Relaxed structures from a DFT study of the aqueous cleavage of the Si-O bond of Si-OH at a corner of the cube Si8O12, whose other corners bear H (a cluster model of SiO2) by HF with H3O⁺; 3 further explicit waters, its parts already together

They can include metastable forms and fragments. Learned potentials proposed many of the starting structures.

The reactants' complex (1 F, 18 H, 17 O and 8 Si atoms, charge +1, singlet), relaxed in B3LYP-D4 in a continuum of water:
44
pbc="F F F"
O 4.347 -0.118 0.494
Si 3.881 -1.399 1.391
O 2.807 -0.901 2.513
Si 1.384 -0.216 2.919
O 1.314 1.284 2.281
Si 1.431 2.295 1.009
O 2.865 2.072 0.269
Si 3.909 1.09 -0.511
O 3.171 0.453 -1.819
Si 1.958 -0.397 -2.499
O 1.924 -1.893 -1.857
Si 1.935 -2.901 -0.575
O 3.165 -2.492 0.415
O 0.528 -2.749 0.238
Si -0.519 -1.72 0.952
O 0.166 -1.113 2.306
O -0.811 -0.489 -0.068
Si -0.46 0.806 -0.973
O -1.836 1.386 -1.625
O 0.238 1.945 -0.052
O 0.542 0.352 -2.166
F -4.074 -0.3 1.078
O -2.396 -2.603 -1.958
O -3.709 -0.485 -1.449
O -2.865 3.336 -0.139
O -2.896 1.572 1.944
H 5.042 -1.997 2.042
H 1.261 -0.145 4.372
H 1.304 3.679 1.454
H 5.089 1.845 -0.924
H 2.144 -0.471 -3.945
H 2.098 -4.28 -1.027
H -1.75 -2.422 1.297
H -2.252 2.17 -1.164
H -3.887 -0.463 -0.455
H -1.548 -2.374 -2.374
H -2.832 -3.203 -2.584
H -1.981 1.357 2.19
H -3.059 0.265 -1.62
H -3.207 -1.365 -1.669
H -3.749 3.67 -0.362
H -2.304 4.125 -0.05
H -3.522 0.524 1.465
H -2.845 2.269 1.239

The products' complex (1 F, 18 H, 17 O and 8 Si atoms, charge +1, singlet), relaxed in B3LYP-D4 in a continuum of water:
44
pbc="F F F"
O 0.377 1.649 3.775
Si 0.371 2.899 2.728
O -0.69 2.588 1.53
Si -1.296 1.635 0.359
O -1.531 0.14 0.957
Si -1.047 -1.203 1.738
O -0.502 -0.792 3.219
Si 0.604 0.061 4.066
O 2.098 -0.362 3.568
Si 3.287 -0.447 2.458
O 3.57 1.039 1.851
Si 3.012 2.395 1.136
O 1.861 3.058 2.082
O 2.346 2.004 -0.301
Si 1.33 1.142 -1.232
O -0.218 1.553 -0.878
O 1.536 -0.444 -0.894
Si 1.601 -1.662 0.158
O -1.314 -1.659 -1.792
O 0.195 -1.879 0.914
O 2.783 -1.414 1.233
F 1.94 -2.993 -0.645
O -1.348 -4.175 -1.252
O -3.483 -0.343 -2.145
O -0.268 -0.818 -3.968
O -1.776 1.433 -3.395
H -0.003 4.128 3.421
H -2.551 2.182 -0.145
H -2.146 -2.157 1.846
H 0.454 -0.214 5.491
H 4.502 -0.996 3.048
H 4.106 3.341 0.941
H 1.587 1.394 -2.644
H -0.849 -1.447 -2.68
H -1.376 -2.66 -1.62
H -1.244 -4.283 -0.293
H -1.257 1.792 -2.653
H -2.166 -4.648 -1.473
H -2.237 -1.22 -1.838
H -3.915 0.036 -1.364
H -0.539 -1.287 -4.773
H -0.771 0.03 -3.974
H -3.042 0.412 -2.601
H -1.992 2.193 -3.957

An intermediate (1 F, 18 H, 17 O and 8 Si atoms, charge +1, singlet), relaxed in B3LYP-D4 in a continuum of water:
44
pbc="F F F"
O -1.815 -2.58 -1.811
Si -2.573 -1.616 -2.884
O -3.516 -0.546 -2.097
Si -3.63 0.679 -1.027
O -3.101 0.184 0.439
Si -1.863 -0.438 1.302
O -1.359 -1.881 0.726
Si -0.771 -2.691 -0.565
O 0.698 -2.137 -1.02
Si 1.558 -0.857 -1.559
O 1.022 -0.307 -2.998
Si -0.25 0.247 -3.861
O -1.474 -0.83 -3.793
O -0.764 1.702 -3.33
Si -1.351 2.55 -2.06
O -2.805 1.975 -1.577
O -0.287 2.525 -0.816
Si 0.267 1.259 0.099
O 1.195 2.309 1.123
O -0.604 0.627 1.377
O 1.568 0.348 -0.431
F -0.766 0.186 -0.977
O 0.66 0.18 3.807
O 3.497 -0.322 1.459
O 2.672 1.697 2.974
O 1.96 -1.787 2.86
H -3.41 -2.439 -3.755
H -5.036 1.058 -0.893
H -2.326 -0.642 2.674
H -0.628 -4.097 -0.191
H 2.945 -1.292 -1.727
H 0.174 0.391 -5.253
H -1.53 3.937 -2.486
H 1.47 3.139 0.706
H 3.231 0.987 2.554
H 4.35 -0.629 1.113
H 0.095 0.121 4.594
H 0.097 0.481 3.055
H 2.626 -1.285 2.248
H 2.957 -0.014 0.693
H 2.025 2.012 2.145
H 2.036 1.206 3.563
H 1.392 -2.348 2.301
H 1.368 -1.062 3.301

An intermediate (1 F, 18 H, 17 O and 8 Si atoms, charge +1, singlet), relaxed in B3LYP-D4 in a continuum of water:
44
pbc="F F F"
O 2.556 3.046 1.079
Si 2.341 3.82 -0.339
O 2.941 2.921 -1.559
Si 2.898 1.526 -2.402
O 3.277 0.277 -1.418
Si 2.91 -0.556 -0.059
O 2.922 0.407 1.263
Si 2.282 1.723 1.99
O 0.675 1.56 2.251
Si -0.808 1.42 1.588
O -1.165 2.644 0.572
Si -0.743 3.476 -0.773
O 0.753 4.094 -0.583
O -0.791 2.543 -2.113
Si -0.187 1.23 -2.88
O 1.43 1.347 -3.097
O -0.532 -0.127 -2.021
Si -0.009 -0.519 -0.51
O -0.803 -2.128 -0.626
O 1.434 -1.258 -0.223
O -0.94 -0.033 0.792
F 0.821 1.059 -0.422
O -2.175 -3.397 2.831
O -3.071 -1.463 1.532
O -3.428 -2.281 -0.957
O -0.132 -3.971 1.086
H 3.046 5.099 -0.296
H 3.899 1.585 -3.466
H 3.906 -1.609 0.125
H 2.936 1.892 3.286
H -1.799 1.402 2.661
H -1.693 4.573 -0.944
H -0.827 1.125 -4.189
H -2.733 -2.297 2.093
H -3.848 -1.662 -1.578
H -2.8 -4.135 2.912
H -1.431 -3.729 2.271
H -1.778 -2.202 -0.842
H -3.392 -1.805 0.645
H -2.259 -0.921 1.307
H -3.804 -3.155 -1.156
H 0.757 -3.807 1.443
H -0.543 -2.853 0.031
H -0.092 -4.859 0.694
